Relaxed structures from a DFT study of an ordered monolayer of the silanetriol C6H8O3Si (O-H* + R-Si(OH)3 → O-Si(OH)2R* + H2O, R = phenyl) on hydroxylated α-Al2O3(0001), with 15.3 bridging OH per nm²

They can include metastable forms, forms that only their symmetry keeps from distorting, and reference structures, such as a clean host or a free molecule. Many lattices were held, and may come from another functional. Learned potentials proposed many of the starting structures, and made any amorphous part.

A free molecule (6 C, 8 H, 3 O and 1 Si atoms), relaxed in rev-vdW-DF2:
18
pbc="F F F"
O 1.33 0.678 -2.503
Si 0.013 -0.13 -1.901
O -1.442 0.437 -2.425
O 0.182 -1.663 -2.489
C -0.05 -0.002 -0.047
C -1.272 0.011 0.648
C -1.303 0.074 2.042
C -0.111 0.125 2.767
C 1.113 0.115 2.095
C 1.14 0.053 0.701
H 1.471 1.595 -2.22
H -1.7 0.234 -3.339
H 1.084 -1.966 -2.685
H -2.21 -0.018 0.087
H -2.262 0.086 2.565
H -0.135 0.173 3.858
H 2.047 0.153 2.659
H 2.106 0.045 0.186

A free molecule (6 C, 8 H, 3 O and 1 Si atoms), relaxed in rev-vdW-DF2:
18
pbc="F F F"
O 1.061 1.266 -2.505
Si 0.179 -0.001 -1.922
O 1.063 -1.268 -2.505
O -1.382 -0.003 -2.472
C 0.017 -0.001 -0.069
C 1.175 0 0.732
C 1.086 0.001 2.124
C -0.166 0.002 2.742
C -1.326 0.001 1.966
C -1.235 0 0.573
H 0.788 2.157 -2.235
H 0.795 -2.159 -2.232
H -1.522 -0.004 -3.432
H 2.162 0 0.26
H 1.995 0.002 2.729
H -0.238 0.004 3.832
H -2.307 0.002 2.447
H -2.145 -0.001 -0.031

A slab (14 Al, 12 C, 18 H, 28 O and 2 Si atoms), relaxed in rev-vdW-DF2 with the first 10 atoms held:
74
Lattice="2.6948 7.7793 0 -4.4914 1.5559 0 0 0 36" pbc="T T F"
Al -4.49 1.556 1
Al -0.897 4.668 1
O -1.574 0.59 1.137
O -3.192 2.625 1.137
O -0.621 3.009 1.137
O -2.472 5.258 1.137
O 0.401 5.737 1.137
O -1.519 7.677 1.137
Al -3.592 4.149 2.002
Al 0.001 7.261 2.002
Al -1.795 2.076 2.301
Al 1.797 5.189 2.298
O -0.222 1.622 3.314
O -2.189 3.669 3.285
O 0.618 4.041 3.302
O -1.122 6.296 3.302
O 1.408 6.787 3.288
O -0.278 8.711 3.315
Al -0.895 4.668 4.189
Al -1.793 9.333 4.213
Al 0.896 2.585 4.627
Al 0.002 7.266 4.628
O -3.348 2.53 5.496
O -0.641 3.25 5.511
O -2.272 5.107 5.49
O 0.237 5.649 5.461
O -1.54 7.916 5.526
O 1.329 8.216 5.529
Al -2.683 6.687 6.32
Al -1.762 2.041 6.356
Al 0.006 0.028 6.906
Al -0.915 4.699 6.855
H -0.537 7.035 7.446
O -2.844 1.155 7.542
O -0.323 1.706 7.546
H 0.429 2.346 7.479
O 0.696 4.327 7.521
O -1.246 6.352 7.527
O -1.981 3.854 8.073
O 1.781 6.949 8.23
H -2.758 1.244 8.519
H 0.879 4.49 8.501
H -0.278 2.122 9.2
H -0.661 6.618 9.28
Si -1.911 3.49 9.688
Si 2.154 6.392 9.732
O -3.159 2.387 9.798
O -0.467 2.762 9.937
O 1.148 5.053 9.851
O -0.796 7.36 9.907
H 1.419 4.352 10.49
H -3.588 2.268 10.671
H -2 1.134 11.021
C -2.046 4.39 11.39
C 1.959 7.237 11.421
H -0.037 5.183 11.455
C -1.49 0.578 11.793
H 0.398 2.216 11.791
C -0.907 4.91 12.038
C -3.159 4.128 12.221
H -1.307 7.205 12.23
C -1.921 8.07 12.467
C -1.609 0.979 13.124
H -2.187 1.874 13.364
C -0.859 5.113 13.417
C -3.122 4.343 13.6
C -2.071 8.435 13.805
H 0.056 5.515 13.858
C 1.682 8.012 14.14
H 0.476 2.571 14.189
C -1.966 4.821 14.212
H -1.582 7.837 14.58
H -1.122 0.537 15.186
H -1.935 4.979 15.294

A slab (14 Al, 12 C, 18 H, 28 O and 2 Si atoms), relaxed in rev-vdW-DF2 with the first 10 atoms held:
74
Lattice="2.6948 7.7793 0 -4.4914 1.5559 0 0 0 36" pbc="T T F"
Al -4.49 1.556 1
Al -0.897 4.668 1
O -1.574 0.59 1.137
O -3.192 2.625 1.137
O -0.621 3.009 1.137
O -2.472 5.258 1.137
O 0.401 5.737 1.137
O -1.519 7.677 1.137
Al -3.592 4.149 2.002
Al 0.001 7.261 2.002
Al -1.796 2.073 2.3
Al 1.796 5.186 2.3
O -0.214 1.625 3.306
O -2.192 3.663 3.309
O 0.614 4.044 3.288
O -1.116 6.292 3.304
O 1.397 6.778 3.303
O -0.288 8.715 3.287
Al -0.002 0.001 4.186
Al -0.895 4.67 4.189
Al -3.584 4.149 4.638
Al 0 7.26 4.634
O -1.415 0.506 5.487
O -3.384 2.487 5.514
O -0.598 3.247 5.511
O -2.307 5.158 5.505
O 0.215 5.592 5.493
O -1.51 7.916 5.502
Al -1.788 2.109 6.38
Al 1.796 5.211 6.402
Al -0.887 4.649 6.824
Al 2.678 7.766 6.818
O -2.135 3.563 7.537
O -1.277 6.275 7.524
O 1.427 6.682 7.499
H -0.476 6.862 7.506
O -0.443 1.579 7.572
H 0.361 2.154 7.634
O -3.207 1.135 8.027
O 0.494 4.32 8.006
H -2.179 3.371 8.505
H 1.275 6.657 8.481
H -1.674 6.396 8.931
H -0.932 1.86 9.052
Si -2.839 0.987 9.649
Si 0.899 4.143 9.632
O -3.45 4.05 9.733
O -1.579 2.029 9.801
O -2.145 6.443 9.825
O 0.466 7.217 9.798
H -0.096 6.596 10.313
H -3.656 3.697 10.624
H -1.833 3.698 11.145
H -0.515 1.371 11.23
C 0.114 4.577 11.318
C -0.94 9.021 11.384
C -1.122 4.145 11.825
C 0.067 0.731 11.894
H -2.473 6.975 11.928
H 0.27 7.338 12.072
C 1.039 5.084 12.259
C -0.374 8.165 12.357
C -1.439 4.235 13.18
C -0.099 0.947 13.266
H -2.42 3.901 13.521
H -0.707 1.793 13.591
C 0.741 5.142 13.623
C -0.568 8.351 13.727
C -0.503 4.728 14.091
C -4.009 1.649 14.197
H 1.501 5.52 14.312
H -0.099 7.649 14.421
H -0.746 4.783 15.156
H -4.142 1.816 15.27

A slab (14 Al, 12 C, 18 H, 28 O and 2 Si atoms), relaxed in rev-vdW-DF2 with the first 10 atoms held:
74
Lattice="2.6948 7.7793 0 -4.4914 1.5559 0 0 0 36" pbc="T T F"
Al -4.49 1.556 1
Al -0.897 4.668 1
O -1.574 0.59 1.137
O -3.192 2.625 1.137
O -0.621 3.009 1.137
O -2.472 5.258 1.137
O 0.401 5.737 1.137
O -1.519 7.677 1.137
Al -3.592 4.149 2.002
Al 0.001 7.261 2.002
Al -1.797 2.075 2.301
Al -2.695 6.741 2.302
O -0.217 1.626 3.303
O -2.194 3.666 3.307
O 0.612 4.045 3.292
O -1.113 6.291 3.308
O 1.398 6.778 3.304
O -0.287 8.714 3.287
Al 0.001 0.003 4.178
Al -0.898 4.665 4.193
Al -3.59 4.154 4.638
Al 0.002 7.258 4.635
O -1.419 0.502 5.494
O -3.382 2.496 5.503
O -0.607 3.242 5.52
O -2.303 5.164 5.504
O 0.226 5.596 5.51
O -1.508 7.913 5.506
Al -1.822 2.092 6.449
Al -2.682 6.753 6.436
Al -0.878 4.655 6.81
Al 2.668 7.777 6.776
H 0.433 2.129 7.448
O -0.398 1.596 7.55
O -2.127 3.589 7.543
O 1.431 6.698 7.524
H -0.396 6.778 7.466
O -1.25 6.272 7.557
O -3.097 1.264 7.936
O 0.566 4.333 7.978
H -2.053 3.57 8.528
H 1.544 6.63 8.503
H -1.529 6.8 9.001
H -0.5 2.004 9.051
Si 0.669 3.871 9.589
Si -0.427 8.644 9.567
O -2.269 4.832 9.731
O -1.621 7.515 9.707
O 1.082 8.005 9.738
O -0.392 2.649 9.811
H -1.881 4.855 10.627
H 1.461 8.111 10.633
H -0.687 6.527 11.089
C -3.34 1.671 11.304
C 0.429 4.685 11.314
H -1.368 2.542 11.459
H 1.959 6.867 11.673
C -0.229 5.83 11.785
C -2.271 2.269 12.002
H -3.104 4.419 12.037
C -1.745 9.053 12.094
C 0.934 3.817 12.309
C -0.347 6.108 13.152
C -2.312 2.48 13.382
H -0.876 7.01 13.461
C 2.672 7.769 13.462
C 0.845 4.099 13.67
H -1.442 2.926 13.87
H 1.781 7.461 14.013
C -3.445 2.147 14.12
C 0.2 5.255 14.105
H -3.217 4.951 14.387
H -3.488 2.333 15.197
H 0.117 5.482 15.171

A slab (21 Al, 12 C, 21 H, 40 O and 2 Si atoms), relaxed in rev-vdW-DF2 with the first 15 atoms held:
96
Lattice="1.7966 12.4468 0 -4.4914 1.5559 0 0 0 36" pbc="T T F"
Al -4.49 1.556 1
Al -0.897 4.668 1
Al -1.796 9.335 1
O -1.574 0.59 1.137
O -3.192 2.625 1.137
O -0.621 3.009 1.137
O -2.472 5.258 1.137
O 0.401 5.737 1.137
O -1.519 7.677 1.137
O 1.121 8.369 1.137
O -0.498 10.404 1.137
O -2.417 12.344 1.137
Al -3.592 4.149 2.002
Al 0.001 7.261 2.002
Al -0.897 11.929 2.002
Al -1.797 2.074 2.301
Al -2.692 6.741 2.298
Al 0.899 9.856 2.303
O -0.22 1.622 3.289
O -2.196 3.678 3.289
O -3.866 5.608 3.296
O -1.111 6.293 3.298
O -3.087 8.334 3.305
O -0.283 8.709 3.307
O -2.015 10.956 3.306
O 0.5 11.443 3.295
O -1.183 13.372 3.299
Al -0.003 0.003 4.178
Al -0.892 4.665 4.172
Al -1.796 9.336 4.186
Al -3.587 4.15 4.639
Al 0 7.262 4.641
Al -0.903 11.924 4.647
O -3.363 2.508 5.466
O -0.63 3.234 5.455
O -2.268 5.173 5.511
O 0.201 5.644 5.518
O -1.513 7.871 5.542
O -3.176 9.809 5.512
O -0.667 10.289 5.511
O -2.44 12.557 5.525
O 0.41 12.908 5.507
Al -1.769 2.072 6.438
Al -2.722 6.735 6.437
Al 0.902 9.842 6.462
Al -4.461 1.58 6.77
Al -0.921 4.663 6.769
Al -1.784 9.32 6.781
O -3.859 5.705 7.536
H -0.933 12.595 7.55
O -2.914 1.112 7.636
O -0.351 1.573 7.609
O -2.074 3.53 7.593
H -4.091 3.769 7.613
H 0.635 7.043 7.65
O -2.184 10.877 7.596
O -2.949 8.2 7.69
O -0.257 8.895 7.66
O -1.227 6.137 7.887
O 0.698 11.457 7.856
H -1.832 3.337 8.522
H -3.71 5.818 8.503
H -2.122 11.122 8.547
H -0.237 9.262 8.578
H -3.05 7.372 9.229
Si -1.401 6.058 9.528
Si 0.88 11.427 9.495
H -1.424 12.935 9.514
H -3.675 2.956 9.791
O -2.959 6.57 9.827
H -3.1 9.301 9.769
O -2.126 12.321 9.843
O -1.394 4.484 10.05
O -0.204 10.278 10.02
C -0.961 0.478 10.635
C 0.102 1.402 10.617
H -0.624 4.165 10.561
C 0.858 7.675 10.72
H 0.122 9.692 10.737
C -0.391 7.035 10.797
H -3.34 4.539 11.625
C 0.289 2.313 11.658
H -2.077 10.317 11.727
C -3.042 9.82 11.843
H -0.839 12.226 11.819
C -0.019 12.942 11.754
C -1.022 7.015 12.061
H -2.009 6.557 12.167
C -0.599 2.339 12.738
C -1.651 1.426 12.784
C 0.808 8.221 13.083
C -0.433 7.592 13.188
H -0.459 3.063 13.547
H -2.351 1.431 13.623
H -3.217 10.235 13.959
H -0.957 7.561 14.147

A slab (21 Al, 12 C, 21 H, 40 O and 2 Si atoms), relaxed in rev-vdW-DF2 with the first 15 atoms held:
96
Lattice="2.6948 7.7793 0 -5.3896 6.2234 0 0 0 36" pbc="T T F"
Al -0.897 4.668 1
Al -5.389 6.224 1
Al -1.796 9.335 1
O -0.621 3.009 1.137
O -2.472 5.258 1.137
O 0.401 5.737 1.137
O -4.091 7.293 1.137
O -1.519 7.677 1.137
O 1.121 8.369 1.137
O -3.37 9.925 1.137
O -0.498 10.404 1.137
O -2.417 12.344 1.137
Al 0.899 2.594 2.002
Al -3.592 4.149 2.002
Al 0.001 7.261 2.002
Al -1.796 2.075 2.302
Al 1.796 5.186 2.3
Al -2.693 6.744 2.299
O -0.216 1.626 3.305
O -2.189 3.669 3.301
O 0.613 4.041 3.306
O -3.868 5.602 3.295
O -1.12 6.295 3.306
O 1.399 6.782 3.288
O -3.091 8.338 3.292
O -0.284 8.713 3.304
O -2.01 10.957 3.302
Al -0.898 4.674 4.191
Al -5.388 6.221 4.169
Al -1.8 9.335 4.183
Al 0.892 2.593 4.644
Al -3.579 4.142 4.632
Al 0 7.27 4.641
O -0.636 3.225 5.541
O -2.283 5.125 5.533
O 0.224 5.621 5.48
O -4.247 7.191 5.503
O -1.541 7.902 5.514
O 1.313 8.262 5.497
O -3.18 9.807 5.502
O -0.66 10.301 5.523
O -2.415 12.575 5.475
Al 1.794 5.204 6.403
Al -2.682 6.736 6.447
Al 0.904 9.846 6.511
Al 0.004 0.027 6.748
Al -0.879 4.632 6.804
Al -1.823 9.336 6.786
H -1.399 11.601 7.324
H -0.429 6.874 7.543
O -0.365 1.563 7.627
H 0.351 2.24 7.641
O 0.708 4.229 7.605
O -3.83 5.77 7.603
O -1.215 6.27 7.561
O 1.533 6.71 7.634
O -0.266 8.93 7.615
O -2.134 10.98 7.554
O -1.913 3.595 7.932
O -2.895 8.251 7.862
H 1.784 6.469 8.545
H 0.968 4.252 8.551
H -3.796 5.919 8.571
H -0.215 8.75 8.578
H -1.307 5.772 8.961
H -1.582 11.4 8.982
H -0.326 0.851 9.544
Si -2.807 8.282 9.532
Si -2.119 3.826 9.602
O -1.365 5.281 9.848
O -1.068 11.546 9.826
O -1.216 8.038 9.983
O -3.2 9.82 10.003
H -1.04 7.101 10.237
H -2.446 10.422 10.232
C -5.149 6.666 10.381
C -3.811 7.063 10.568
H 1.26 7.06 11.089
C -1.551 2.944 11.162
H 0.359 3.961 11.244
C 2.306 7.335 11.258
H -0.712 9.659 11.494
C -3.163 6.576 11.727
C -0.35 3.335 11.782
C 0.242 9.957 11.922
H -2.141 6.882 11.961
C -2.401 13.05 12.36
C -3.787 5.688 12.601
H -2.891 12.345 13.038
C -0.042 2.937 13.083
C 0.539 9.568 13.228
H 0.91 3.239 13.529
H -3.238 5.311 13.468
C -0.943 2.159 13.812
H -0.184 8.971 13.792
H -0.704 1.847 14.832

A slab (21 Al, 12 C, 21 H, 40 O and 2 Si atoms), relaxed in rev-vdW-DF2 with the first 15 atoms held:
96
Lattice="1.7966 12.4468 0 -4.4914 1.5559 0 0 0 36" pbc="T T F"
Al -4.49 1.556 1
Al -0.897 4.668 1
Al -1.796 9.335 1
O -1.574 0.59 1.137
O -3.192 2.625 1.137
O -0.621 3.009 1.137
O -2.472 5.258 1.137
O 0.401 5.737 1.137
O -1.519 7.677 1.137
O 1.121 8.369 1.137
O -0.498 10.404 1.137
O -2.417 12.344 1.137
Al -3.592 4.149 2.002
Al 0.001 7.261 2.002
Al -0.897 11.929 2.002
Al -1.796 2.072 2.299
Al -2.694 6.747 2.298
Al 0.899 9.854 2.306
O -0.21 1.619 3.3
O -2.193 3.663 3.29
O -3.871 5.602 3.288
O -1.115 6.294 3.298
O -3.091 8.343 3.296
O -0.289 8.711 3.309
O -2.019 10.963 3.305
O 0.501 11.448 3.303
O -1.178 13.381 3.3
Al -0.893 4.662 4.154
Al -1.804 9.346 4.198
Al -2.692 13.999 4.184
Al -3.587 4.137 4.634
Al -0.009 7.274 4.638
Al -0.892 11.929 4.653
O -1.387 0.502 5.512
O -3.362 2.511 5.525
O -0.613 3.225 5.479
O -2.273 5.141 5.473
O 0.239 5.64 5.491
O -1.558 7.893 5.529
O -3.198 9.808 5.528
O -0.691 10.286 5.499
O -2.407 12.575 5.521
Al -2.693 6.705 6.424
Al -1.788 2.083 6.475
Al 0.894 9.868 6.469
Al -0.879 4.665 6.72
Al -4.481 1.571 6.776
Al -1.844 9.343 6.815
H -0.494 6.894 7.452
O -2.027 3.605 7.623
O -3.835 5.775 7.594
O -1.233 6.244 7.578
O -0.264 8.868 7.582
O 0.592 11.374 7.583
H -1.378 11.468 7.642
O -0.385 1.582 7.674
H -4.123 3.784 7.67
O -2.193 10.909 7.674
O -2.963 1.215 7.813
O -2.906 8.301 7.928
H -1.737 3.387 8.53
H 0.647 4.499 8.546
H -0.157 8.804 8.546
H 0.691 11.329 8.56
H -1.217 6.72 9.098
H -0.395 0.738 9.299
Si -3.046 1.14 9.482
Si -2.77 8.095 9.571
O 1.67 12.386 9.823
H -3.199 4.101 9.883
O -1.309 7.37 9.864
H 0.552 9.544 9.898
H -1.667 11.424 9.897
O 0.631 5.342 10.009
O -0.953 12.078 10.051
H -0.204 5.612 10.443
C -2.102 2.346 10.589
C -2.498 3.702 10.624
C 0.976 9.148 10.822
C -2.882 9.451 10.862
C -2.067 4.568 11.633
H -2.417 5.602 11.626
H -1.001 0.84 11.684
C -1.295 1.888 11.651
H 0.383 10.932 11.856
C 0.879 9.964 11.951
C -2.342 9.045 12.103
H -1.82 8.088 12.18
C -0.863 2.75 12.66
C -1.236 4.094 12.65
C -2.443 9.851 13.238
C -3.079 11.091 13.165
H -0.896 4.769 13.44
H -0.226 2.361 13.459
H 1.335 10.17 14.052
H -2.007 9.509 14.18

A slab (21 Al, 9 H and 36 O atoms), relaxed in rev-vdW-DF2 with the first 15 atoms held:
66
Lattice="1.7966 12.4468 0 -4.4914 1.5559 0 0 0 36" pbc="T T F"
Al -4.49 1.556 1
Al -0.897 4.668 1
Al -1.796 9.335 1
O -1.574 0.59 1.137
O -3.192 2.625 1.137
O -0.621 3.009 1.137
O -2.472 5.258 1.137
O 0.401 5.737 1.137
O -1.519 7.677 1.137
O 1.121 8.369 1.137
O -0.498 10.404 1.137
O -2.417 12.344 1.137
Al -3.592 4.149 2.002
Al 0.001 7.261 2.002
Al -0.897 11.929 2.002
Al -1.795 2.077 2.303
Al -2.697 6.738 2.302
Al 0.901 9.856 2.298
O -0.218 1.623 3.297
O -2.195 3.674 3.295
O -3.878 5.606 3.3
O -1.118 6.294 3.303
O -3.095 8.336 3.3
O -0.282 8.715 3.301
O -2.01 10.953 3.298
O 0.505 11.442 3.3
O -1.177 13.374 3.294
Al -4.481 1.558 4.182
Al -0.903 4.664 4.193
Al -1.8 9.335 4.164
Al -0.01 7.258 4.635
Al -0.882 11.933 4.639
Al -3.6 4.149 4.65
O -3.359 2.506 5.482
O -0.627 3.242 5.506
O -2.305 5.158 5.517
O 0.192 5.646 5.514
O -1.523 7.895 5.512
O -3.189 9.829 5.504
O -0.676 10.294 5.526
O -2.408 12.544 5.497
O 0.428 12.911 5.505
Al 0.926 9.872 6.423
Al -1.773 2.061 6.467
Al -2.749 6.741 6.459
Al -1.782 9.32 6.733
Al -4.447 1.58 6.776
Al -0.96 4.689 6.804
O -2.099 3.541 7.643
O -2.933 1.119 7.66
O -0.377 1.547 7.657
H -4.098 3.715 7.725
O 0.57 4.244 7.657
O -1.428 6.194 7.711
H 0.736 7.189 7.687
O -2.913 8.249 7.688
O -0.26 8.835 7.696
O -2.165 10.856 7.679
O 0.671 11.339 7.667
H -0.922 12.611 7.737
H -0.912 6.955 8.024
H -1.854 3.197 8.519
H -3.696 6.124 8.543
H -0.293 9.309 8.546
H -2.539 10.634 8.548
H 1.047 11.233 8.558
